Relaxed crystal structures

Y3ZrPt12 (P4/mmm), relaxed in r2SCAN:
{"group": "P4/mmm", "cell": {"a": 4.077, "c": 16.312}, "sites": [["Y", "1a", 0, 0, 0], ["Y", "2g", 0, 0, 0.2514], ["Zr", "1b", 0, 0, 0.5], ["Pt", "1c", 0.5, 0.5, 0], ["Pt", "1d", 0.5, 0.5, 0.5], ["Pt", "2h", 0.5, 0.5, 0.2537], ["Pt", "4i", 0, 0.5, 0.1265], ["Pt", "4i", 0, 0.5, 0.3808]]}

Sc4Zr3Pt8 (Pm-3m), relaxed in r2SCAN:
{"group": "Pm-3m", "cell": {"a": 6.566}, "sites": [["Sc", "3d", 0.5, 0, 0], ["Sc", "1b", 0.5, 0.5, 0.5], ["Zr", "3c", 0, 0.5, 0.5], ["Pt", "8g", 0.2544, 0.2544, 0.2544]]}

Zr3Pt4As4 (P-43m), relaxed in r2SCAN:
{"group": "P-43m", "cell": {"a": 6.119}, "sites": [["Zr", "3c", 0, 0.5, 0.5], ["As", "3d", 0.5, 0, 0], ["As", "1b", 0.5, 0.5, 0.5], ["Pt", "4e", 0.2559, 0.2559, 0.2559]]}

ZrPtGe (P-6m2), relaxed in r2SCAN:
{"group": "P-6m2", "cell": {"a": 4.144, "c": 8.157}, "sites": [["Zr", "1c", "1/3", "2/3", 0], ["Zr", "1f", "2/3", "1/3", 0.5], ["Ge", "2g", 0, 0, 0.2841], ["Pt", "2i", "2/3", "1/3", 0.1723]]}

Zr4Pt5Sn4 (P-43m), relaxed in r2SCAN:
{"group": "P-43m", "cell": {"a": 6.463}, "sites": [["Pt", "1a", 0, 0, 0], ["Pt", "1b", 0.5, 0.5, 0.5], ["Pt", "3d", 0.5, 0, 0], ["Zr", "4e", 0.2524, 0.2524, 0.2524], ["Sn", "4e", 0.7476, 0.7476, 0.7476]]}

ZrPtGe (P-62m), relaxed in r2SCAN:
{"group": "P-62m", "cell": {"a": 6.747, "c": 3.931}, "sites": [["Zr", "3g", 0.588, 0, 0.5], ["Pt", "3f", 0.2606, 0, 0], ["Ge", "2c", "1/3", "2/3", 0], ["Ge", "1b", 0, 0, 0.5]]}
